Relaxed surfaces of Ca2NiTeO6 (P21/c)

Miller indices refer to the conventional cell with roughly a = 5.5 Å, b = 5.6 Å, c = 9.5 Å, beta = 124.8°. A slab's termination, or an adsorbate's site, needn't be the most stable one. Unless it was free, the lattice is the bulk crystal's, which may come from another functional.

A (011) slab with O added as an adsorbate (16 Ca, 8 Ni, 49 O and 8 Te atoms), relaxed in r2SCAN+U with the first 22 atoms held:
81
Lattice="10.838 0 0 -5.3608 9.5054 0 0 0 24.0445" pbc="T T F"
Ni 2.879 4.599 6.77
Ni 5.748 0.021 6.891
O 1.57 8.076 6.898
O 6.235 1.763 7.118
O 3.899 3.128 7.17
Ca 5.76 6.745 7.187
O -3.624 8.614 7.197
O 0.447 1.713 7.386
O 1.174 4.444 7.489
O 6.337 4.502 7.457
O 3.468 6.218 7.485
Ca -0.049 6.326 7.548
Ca 8.546 1.48 7.641
O -1.485 3.602 7.575
O -2.234 6.354 7.616
Ca 2.598 1.279 7.73
O 4.224 8.775 7.67
O -0.989 8.788 7.92
Te 5.475 3.111 8.341
Te 2.784 7.829 8.406
Te 0.069 3.138 8.513
Te -2.614 7.899 8.606
Ca 8.105 4.778 9.214
O 1.343 6.874 9.267
O 6.629 7.021 9.263
O 2.223 9.457 9.303
O 4.471 1.835 9.423
O 6.999 2.755 9.504
O 1.654 2.792 9.603
Ca 2.643 4.871 9.645
O -3.054 9.473 9.622
O -0.98 1.914 9.66
O 4.852 4.443 9.655
O -0.341 4.61 9.716
Ca 5.459 9.269 9.812
O 3.872 7.277 9.909
Ca -0.012 9.288 10.046
O -1.534 7.314 10.095
Ni 8.12 1.475 10.735
Ni 5.471 6.202 10.679
Ni 2.76 1.508 10.827
Ni 0.073 6.287 10.871
O 7.099 5.171 11.41
Ca 5.532 3.199 11.479
Ca 0.041 3.196 11.726
O 1.697 5.289 11.654
O 9.252 0.192 11.93
O 1.033 1.067 11.868
Ca 2.909 7.613 11.915
O 5.867 7.865 11.852
O 0.698 8.052 11.883
O 3.917 0.232 12.017
O 8.546 2.989 11.998
O 6.431 1.171 12.122
O 3.272 3.041 12.126
O -1.074 5.436 12.285
O 4.209 5.608 12.333
Ca -2.581 7.746 12.288
Te 8.142 4.618 12.935
Te 5.475 9.366 13.03
Te 2.759 4.613 13.114
Te 0.073 9.385 13.184
O 6.357 3.941 13.579
O 1.266 3.71 13.799
Ca 2.339 1.554 13.925
Ca 8.337 1.702 13.947
O -3.068 6.189 13.881
Ca 5.595 6.206 14.04
O -3.805 8.908 13.963
O -0.329 1.313 14.141
O -0.805 8.002 14.069
O 4.362 8.088 14.086
O 2.163 6.161 14.2
O 1.645 9.311 14.325
O 4.633 1.273 14.363
O -1.748 3.924 14.393
Ca -0.204 5.736 14.351
O 3.927 4.06 14.592
Ni 5.385 2.912 14.743
Ni 2.651 7.856 14.789
O 6.732 2.223 15.591

A (011) slab with O2H added as an adsorbate (16 Ca, 1 H, 8 Ni, 50 O and 8 Te atoms, net moment 1 μB), relaxed in r2SCAN+U with the first 22 atoms held:
83
Lattice="10.838 0 0 -5.3608 9.5054 0 0 0 24.0445" pbc="T T F"
Ni 2.879 4.599 6.77
Ni 5.748 0.021 6.891
O 1.57 8.076 6.898
O 6.235 1.763 7.118
O 3.899 3.128 7.17
Ca 5.76 6.745 7.187
O -3.624 8.614 7.197
O 0.447 1.713 7.386
O 1.174 4.444 7.489
O 6.337 4.502 7.457
O 3.468 6.218 7.485
Ca -0.049 6.326 7.548
Ca 8.546 1.48 7.641
O -1.485 3.602 7.575
O -2.234 6.354 7.616
Ca 2.598 1.279 7.73
O 4.224 8.775 7.67
O -0.989 8.788 7.92
Te 5.475 3.111 8.341
Te 2.784 7.829 8.406
Te 0.069 3.138 8.513
Te -2.614 7.899 8.606
Ca 8.1 4.775 9.212
O 1.34 6.877 9.266
O 6.631 7.016 9.262
O 2.226 9.456 9.303
O 4.469 1.837 9.427
O 7.001 2.747 9.495
O 1.653 2.796 9.611
Ca 2.647 4.876 9.622
O -3.055 9.48 9.62
O -0.975 1.907 9.655
O 4.85 4.442 9.654
O -0.341 4.614 9.715
Ca 5.466 9.268 9.802
O 3.873 7.27 9.906
O -1.535 7.323 10.099
Ca -0.01 9.29 10.05
Ni 8.129 1.468 10.724
Ni 5.481 6.207 10.706
Ni 2.747 1.507 10.843
Ni 0.071 6.296 10.872
O 7.075 5.126 11.387
Ca 5.518 3.18 11.469
O 1.712 5.294 11.632
Ca 0.062 3.223 11.709
O 5.884 7.931 11.785
O 1.021 1.104 11.911
O 8.593 3.005 11.949
Ca 2.928 7.595 11.912
O 0.711 8.049 11.895
O 3.92 0.231 12.025
O 9.226 0.196 11.989
O 6.442 1.146 12.087
O 3.27 3.043 12.181
O -1.117 5.499 12.288
Ca -2.592 7.733 12.313
O 4.248 5.598 12.383
Te 8.12 4.608 12.91
Te 5.482 9.342 13.047
Te 2.745 4.645 13.123
Te 0.082 9.387 13.181
O 6.452 3.692 13.572
O 1.24 3.75 13.8
Ca 2.325 1.564 13.927
Ca 8.335 1.724 13.857
O -3.187 6.147 13.86
O -3.776 8.927 13.961
O 2.123 6.236 14.141
O -0.787 8.013 14.089
O 4.411 8.011 14.088
O -0.372 1.253 14.199
Ca -0.209 5.742 14.345
Ca 5.522 6.035 14.294
O 4.666 1.298 14.352
O -1.741 3.929 14.359
O 1.64 9.384 14.377
O 3.857 4.192 14.661
Ni 5.277 2.959 14.784
Ni 2.672 7.913 14.754
O 5.932 3.262 16.49
O 5.917 4.695 16.62
H 5.169 4.807 17.224

A (011) slab with O2H added as an adsorbate (16 Ca, 1 H, 8 Ni, 50 O and 8 Te atoms, net moment 1 μB), relaxed in r2SCAN+U with the first 22 atoms held:
83
Lattice="10.838 0 0 -5.3608 9.5054 0 0 0 24.0445" pbc="T T F"
Ni 2.879 4.599 6.77
Ni 5.748 0.021 6.891
O 1.57 8.076 6.898
O 6.235 1.763 7.118
O 3.899 3.128 7.17
Ca 5.76 6.745 7.187
O -3.624 8.614 7.197
O 0.447 1.713 7.386
O 1.174 4.444 7.489
O 6.337 4.502 7.457
O 3.468 6.218 7.485
Ca -0.049 6.326 7.548
Ca 8.546 1.48 7.641
O -1.485 3.602 7.575
O -2.234 6.354 7.616
Ca 2.598 1.279 7.73
O 4.224 8.775 7.67
O -0.989 8.788 7.92
Te 5.475 3.111 8.341
Te 2.784 7.829 8.406
Te 0.069 3.138 8.513
Te -2.614 7.899 8.606
Ca 8.094 4.773 9.18
O 1.335 6.882 9.266
O 6.626 7.019 9.255
O 2.229 9.459 9.299
O 4.469 1.832 9.424
O 7.005 2.745 9.499
O 1.652 2.803 9.612
Ca 2.655 4.884 9.626
O -3.06 9.48 9.616
O -0.972 1.906 9.653
O 4.852 4.433 9.658
O -0.345 4.619 9.712
Ca 5.462 9.261 9.807
O 3.864 7.269 9.912
O -1.544 7.316 10.107
Ca -0.002 9.285 10.056
Ni 8.146 1.472 10.717
Ni 5.473 6.215 10.702
Ni 2.746 1.504 10.832
Ni 0.066 6.293 10.874
O 7.084 5.123 11.333
Ca 5.473 3.15 11.498
O 1.715 5.304 11.628
Ca 0.144 3.237 11.688
O 5.906 7.946 11.784
O 1.027 1.112 11.917
Ca 2.907 7.592 11.927
O 0.68 8.033 11.907
O 3.918 0.244 12.002
O 9.227 0.184 11.973
O 8.699 3.018 11.992
O 6.464 1.118 12.051
O 3.236 3.052 12.163
O -1.108 5.453 12.332
Ca -2.597 7.76 12.328
O 4.272 5.59 12.363
Te 8.084 4.607 12.844
Te 2.758 4.66 13.132
Te 5.49 9.356 13.051
Te 0.062 9.404 13.188
O 6.597 3.588 13.532
Ca 8.259 1.643 13.77
O 1.234 3.785 13.802
Ca 2.399 1.577 13.919
O -3.19 6.107 13.858
O -3.765 8.961 13.969
O 2.136 6.296 14.082
O -0.831 8.026 14.077
O 4.447 8.001 14.083
O -0.434 1.254 14.189
O 4.722 1.305 14.324
Ca -0.128 5.861 14.304
Ca 5.496 6.001 14.349
O 1.633 9.337 14.367
O -1.724 3.964 14.489
O 3.855 4.248 14.64
Ni 2.73 7.93 14.782
Ni 5.325 3.004 14.916
H 8.489 4.062 15.236
O 6.004 4.305 16.189
O 7.229 3.951 16.537

A (011) slab with O2H added as an adsorbate (16 Ca, 1 H, 8 Ni, 50 O and 8 Te atoms, net moment 1 μB), relaxed in r2SCAN+U with the first 22 atoms held:
83
Lattice="10.838 0 0 -5.3608 9.5054 0 0 0 24.0445" pbc="T T F"
Ni 2.879 4.599 6.77
Ni 5.748 0.021 6.891
O 1.57 8.076 6.898
O 6.235 1.763 7.118
O 3.899 3.128 7.17
Ca 5.76 6.745 7.187
O -3.624 8.614 7.197
O 0.447 1.713 7.386
O 1.174 4.444 7.489
O 6.337 4.502 7.457
O 3.468 6.218 7.485
Ca -0.049 6.326 7.548
Ca 8.546 1.48 7.641
O -1.485 3.602 7.575
O -2.234 6.354 7.616
Ca 2.598 1.279 7.73
O 4.224 8.775 7.67
O -0.989 8.788 7.92
Te 5.475 3.111 8.341
Te 2.784 7.829 8.406
Te 0.069 3.138 8.513
Te -2.614 7.899 8.606
Ca 8.094 4.773 9.179
O 1.335 6.882 9.265
O 6.626 7.019 9.255
O 2.23 9.459 9.299
O 4.469 1.832 9.422
O 7.005 2.745 9.5
O 1.652 2.802 9.612
Ca 2.654 4.884 9.627
O -3.061 9.479 9.616
O -0.973 1.909 9.656
O 4.85 4.434 9.656
O -0.345 4.619 9.712
Ca 5.46 9.262 9.808
O 3.864 7.268 9.911
O -1.543 7.315 10.105
Ca -0.001 9.284 10.053
Ni 8.145 1.471 10.727
Ni 5.475 6.213 10.701
Ni 2.745 1.503 10.833
Ni 0.066 6.292 10.874
O 7.09 5.125 11.33
Ca 5.474 3.149 11.493
O 1.717 5.302 11.631
Ca 0.138 3.236 11.689
O 5.901 7.946 11.781
O 1.023 1.112 11.92
Ca 2.913 7.587 11.928
O 0.686 8.03 11.903
O 3.921 0.238 11.992
O 9.223 0.181 11.979
O 8.693 3.01 12.01
O 6.463 1.12 12.059
O 3.239 3.048 12.166
O -1.107 5.443 12.327
Ca -2.603 7.76 12.319
O 4.274 5.586 12.366
Te 8.08 4.607 12.848
Te 2.762 4.655 13.134
Te 5.486 9.353 13.053
Te 0.061 9.398 13.182
O 6.571 3.609 13.525
Ca 8.254 1.651 13.802
O 1.237 3.78 13.803
Ca 2.39 1.574 13.92
O -3.185 6.114 13.853
O -3.766 8.959 13.967
O 2.141 6.287 14.089
O -0.833 8.019 14.066
O 4.449 7.994 14.085
O -0.438 1.247 14.197
O 4.71 1.29 14.322
Ca -0.125 5.859 14.294
Ca 5.507 5.991 14.351
O 1.629 9.331 14.367
O -1.73 3.976 14.496
O 3.861 4.241 14.647
Ni 2.73 7.928 14.778
Ni 5.312 2.98 14.909
H 8.511 4.116 15.267
O 6.077 4.242 16.15
O 7.247 3.656 16.395

A (011) slab with O2H added as an adsorbate (16 Ca, 1 H, 8 Ni, 50 O and 8 Te atoms, net moment 1 μB), relaxed in r2SCAN+U with the first 22 atoms held:
83
Lattice="10.838 0 0 -5.3608 9.5054 0 0 0 24.0445" pbc="T T F"
Ni 2.879 4.599 6.77
Ni 5.748 0.021 6.891
O 1.57 8.076 6.898
O 6.235 1.763 7.118
O 3.899 3.128 7.17
Ca 5.76 6.745 7.187
O -3.624 8.614 7.197
O 0.447 1.713 7.386
O 1.174 4.444 7.489
O 6.337 4.502 7.457
O 3.468 6.218 7.485
Ca -0.049 6.326 7.548
Ca 8.546 1.48 7.641
O -1.485 3.602 7.575
O -2.234 6.354 7.616
Ca 2.598 1.279 7.73
O 4.224 8.775 7.67
O -0.989 8.788 7.92
Te 5.475 3.111 8.341
Te 2.784 7.829 8.406
Te 0.069 3.138 8.513
Te -2.614 7.899 8.606
Ca 8.094 4.773 9.175
O 1.336 6.88 9.266
O 6.624 7.022 9.253
O 2.229 9.458 9.3
O 4.469 1.833 9.422
O 7.004 2.746 9.503
O 1.651 2.801 9.613
Ca 2.655 4.883 9.634
O -3.064 9.478 9.617
O -0.974 1.91 9.656
O 4.853 4.434 9.656
O -0.345 4.618 9.711
Ca 5.457 9.262 9.813
O 3.863 7.269 9.91
O -1.542 7.315 10.104
Ca -0.001 9.285 10.052
Ni 8.144 1.472 10.732
Ni 5.474 6.215 10.691
Ni 2.744 1.502 10.832
Ni 0.069 6.292 10.869
O 7.104 5.149 11.327
Ca 5.474 3.155 11.496
O 1.709 5.292 11.639
Ca 0.137 3.234 11.693
O 5.898 7.938 11.793
O 1.018 1.11 11.922
Ca 2.907 7.586 11.928
O 0.684 8.032 11.902
O 3.921 0.236 11.984
O 9.221 0.177 11.972
O 8.688 3.009 12.017
O 6.464 1.128 12.068
O 3.239 3.044 12.162
O -1.092 5.437 12.321
O 4.265 5.582 12.337
Ca -2.607 7.768 12.315
Te 8.092 4.618 12.841
Te 2.767 4.648 13.137
Te 5.476 9.357 13.055
Te 0.057 9.399 13.182
O 6.566 3.663 13.519
Ca 8.227 1.665 13.83
O 1.249 3.772 13.816
Ca 2.397 1.57 13.918
O -3.155 6.12 13.866
O -3.776 8.961 13.97
O 2.151 6.287 14.084
O -0.84 8.02 14.061
O 4.446 7.987 14.079
O -0.461 1.245 14.199
O 4.699 1.291 14.306
Ca -0.112 5.872 14.283
Ca 5.51 5.989 14.264
O 1.623 9.323 14.368
O -1.698 3.975 14.487
O 3.894 4.246 14.631
Ni 2.733 7.929 14.783
Ni 5.356 2.964 14.923
H -2.289 4.06 15.255
O 7.216 3.151 16.311
O 6.23 4.041 16.277

A (011) slab with O2H added as an adsorbate (16 Ca, 1 H, 8 Ni, 50 O and 8 Te atoms, net moment 1 μB), relaxed in r2SCAN+U with the first 22 atoms held:
83
Lattice="10.838 0 0 -5.3608 9.5054 0 0 0 24.0445" pbc="T T F"
Ni 2.879 4.599 6.77
Ni 5.748 0.021 6.891
O 1.57 8.076 6.898
O 6.235 1.763 7.118
O 3.899 3.128 7.17
Ca 5.76 6.745 7.187
O -3.624 8.614 7.197
O 0.447 1.713 7.386
O 1.174 4.444 7.489
O 6.337 4.502 7.457
O 3.468 6.218 7.485
Ca -0.049 6.326 7.548
Ca 8.546 1.48 7.641
O -1.485 3.602 7.575
O -2.234 6.354 7.616
Ca 2.598 1.279 7.73
O 4.224 8.775 7.67
O -0.989 8.788 7.92
Te 5.475 3.111 8.341
Te 2.784 7.829 8.406
Te 0.069 3.138 8.513
Te -2.614 7.899 8.606
Ca 8.096 4.773 9.172
O 1.336 6.88 9.268
O 6.623 7.024 9.252
O 2.23 9.459 9.299
O 4.469 1.832 9.421
O 7.003 2.749 9.507
O 1.652 2.801 9.613
Ca 2.653 4.883 9.649
O -3.067 9.476 9.617
O -0.975 1.913 9.659
O 4.852 4.434 9.655
O -0.345 4.618 9.712
Ca 5.452 9.262 9.816
O 3.862 7.269 9.91
Ca 0.001 9.283 10.049
O -1.543 7.312 10.102
Ni 8.142 1.473 10.742
Ni 5.471 6.212 10.677
Ni 2.745 1.5 10.828
Ni 0.069 6.29 10.871
O 7.118 5.164 11.325
Ca 5.467 3.152 11.5
Ca 0.141 3.23 11.697
O 1.694 5.278 11.656
O 5.889 7.916 11.813
O 1.019 1.098 11.91
Ca 2.899 7.589 11.927
O 0.682 8.034 11.901
O 3.922 0.23 11.964
O 9.225 0.173 11.953
O 8.688 2.999 12.045
O 6.464 1.134 12.074
O 3.232 3.042 12.161
O -1.077 5.416 12.321
O 4.243 5.584 12.304
Ca -2.61 7.776 12.306
Te 8.098 4.62 12.838
Te 5.466 9.363 13.049
Te 2.772 4.641 13.147
Te 0.048 9.405 13.179
O 6.545 3.716 13.51
O 1.263 3.761 13.842
Ca 2.388 1.565 13.922
Ca 8.217 1.674 13.881
O -3.126 6.129 13.866
O -3.793 8.956 13.971
O 2.157 6.278 14.095
O -0.85 8.019 14.05
O 4.422 8.009 14.075
O -0.458 1.264 14.181
Ca 5.517 6.033 14.157
O 4.671 1.295 14.28
Ca -0.111 5.877 14.277
O 1.61 9.317 14.364
O -1.734 3.979 14.523
O 3.946 4.255 14.617
Ni 2.716 7.927 14.791
Ni 5.406 2.945 14.93
H -2.331 4.2 15.253
O 6.996 2.493 16.1
O 6.65 3.745 16.391

A (011) slab with O2H added as an adsorbate (16 Ca, 1 H, 8 Ni, 50 O and 8 Te atoms, net moment 1 μB), relaxed in r2SCAN+U with the first 22 atoms held:
83
Lattice="10.838 0 0 -5.3608 9.5054 0 0 0 24.0445" pbc="T T F"
Ni 2.879 4.599 6.77
Ni 5.748 0.021 6.891
O 1.57 8.076 6.898
O 6.235 1.763 7.118
O 3.899 3.128 7.17
Ca 5.76 6.745 7.187
O -3.624 8.614 7.197
O 0.447 1.713 7.386
O 1.174 4.444 7.489
O 6.337 4.502 7.457
O 3.468 6.218 7.485
Ca -0.049 6.326 7.548
Ca 8.546 1.48 7.641
O -1.485 3.602 7.575
O -2.234 6.354 7.616
Ca 2.598 1.279 7.73
O 4.224 8.775 7.67
O -0.989 8.788 7.92
Te 5.475 3.111 8.341
Te 2.784 7.829 8.406
Te 0.069 3.138 8.513
Te -2.614 7.899 8.606
Ca 8.107 4.779 9.235
O 1.336 6.885 9.263
O 6.629 7.015 9.272
O 2.224 9.458 9.288
O 4.47 1.835 9.423
O 7 2.759 9.488
O -0.973 1.91 9.646
O 1.655 2.793 9.602
Ca 2.636 4.873 9.633
O -3.057 9.473 9.619
O 4.847 4.446 9.673
O -0.321 4.613 9.721
Ca 5.457 9.261 9.79
O 3.87 7.265 9.921
O -1.539 7.314 10.099
Ca 0 9.282 10.054
Ni 8.112 1.482 10.694
Ni 5.481 6.202 10.714
Ni 2.764 1.519 10.813
Ni 0.083 6.297 10.884
O 7.025 5.11 11.436
Ca 5.493 3.162 11.498
Ca 0.022 3.166 11.694
O 1.816 5.455 11.652
O 5.842 7.885 11.845
O 9.256 0.23 11.87
O 1.066 1.056 11.871
O 8.59 3.012 11.917
Ca 2.934 7.622 11.939
O 0.684 8.039 11.928
O 3.898 0.258 12.014
O 6.44 1.111 11.988
O 3.213 3.099 12.114
O -1.128 5.481 12.259
Ca -2.586 7.753 12.291
O 4.289 5.545 12.701
Te 8.118 4.585 12.925
Te 5.447 9.404 12.999
Te 2.678 4.635 13.161
Te 0.072 9.439 13.167
O 6.586 3.451 13.574
O 1.095 3.787 13.668
Ca 8.309 1.711 13.834
Ca 2.35 1.586 13.923
O -3.069 6.154 13.875
O 4.248 8.209 14.042
O -3.896 8.865 14.011
O -0.343 1.374 14.078
O -0.848 8.112 14.103
O 4.749 1.423 14.278
Ca -0.292 5.77 14.342
O 2.073 6.136 14.329
O 1.631 9.377 14.333
O -1.729 3.91 14.363
Ca 5.711 6.551 14.38
Ni 5.202 3.176 14.727
O 3.438 3.7 14.762
Ni 2.569 7.858 14.793
O 5.646 4.639 15.8
H 3.769 4.872 15.832
O 4.515 5.459 16.169

A (011) slab (16 Ca, 8 Ni, 48 O and 8 Te atoms), relaxed in r2SCAN+U with the first 22 atoms held:
80
Lattice="10.838 0 0 -5.3608 9.5054 0 0 0 24.0445" pbc="T T F"
Ni 2.879 4.599 6.77
Ni 5.748 0.021 6.891
O 1.57 8.076 6.898
O 6.235 1.763 7.118
O 3.899 3.128 7.17
Ca 5.76 6.745 7.187
O -3.624 8.614 7.197
O 0.447 1.713 7.386
O 1.174 4.444 7.489
O 6.337 4.502 7.457
O 3.468 6.218 7.485
Ca -0.049 6.326 7.548
Ca 8.546 1.48 7.641
O -1.485 3.602 7.575
O -2.234 6.354 7.616
Ca 2.598 1.279 7.73
O 4.224 8.775 7.67
O -0.989 8.788 7.92
Te 5.475 3.111 8.341
Te 2.784 7.829 8.406
Te 0.069 3.138 8.513
Te -2.614 7.899 8.606
Ca 8.106 4.781 9.23
O 1.346 6.871 9.272
O 6.629 7.02 9.261
O 2.213 9.456 9.299
O 4.47 1.839 9.431
O 7.001 2.755 9.5
O -0.974 1.901 9.648
O 1.658 2.792 9.609
Ca 2.648 4.872 9.64
O -3.051 9.479 9.622
O 4.853 4.438 9.654
O -0.346 4.609 9.712
Ca 5.466 9.266 9.803
O 3.871 7.285 9.904
O -1.539 7.313 10.097
Ca -0.025 9.29 10.059
Ni 8.128 1.467 10.7
Ni 5.46 6.205 10.67
Ni 2.76 1.511 10.844
Ni 0.068 6.28 10.872
O 7.068 5.172 11.443
Ca 5.551 3.197 11.484
O 1.657 5.2 11.637
Ca 0.062 3.219 11.736
O 5.874 7.876 11.831
O 9.23 0.188 11.933
O 1.024 1.08 11.896
O 8.578 3.006 11.921
Ca 2.88 7.612 11.902
O 0.675 8.047 11.887
O 3.889 0.225 12.041
O 6.419 1.142 12.111
O 3.314 3.027 12.243
O -1.101 5.464 12.281
O 4.182 5.612 12.269
Ca -2.577 7.705 12.311
Te 8.142 4.587 12.935
Te 5.459 9.346 13.031
Te 2.744 4.655 13.136
Te 0.054 9.374 13.201
O 6.514 3.701 13.621
Ca 8.291 1.702 13.813
Ca 2.341 1.502 13.905
O 1.303 3.711 13.871
O -3.077 6.132 13.923
Ca 5.577 6.155 13.998
O -3.823 8.884 13.967
O 2.062 6.268 14.054
O -0.807 7.982 14.083
O 4.354 8.039 14.053
O -0.397 1.265 14.159
O -1.689 3.872 14.347
O 4.654 1.216 14.423
Ca -0.23 5.738 14.354
O 1.629 9.359 14.373
O 3.958 4.404 14.644
Ni 5.145 2.957 14.651
Ni 2.648 7.886 14.772
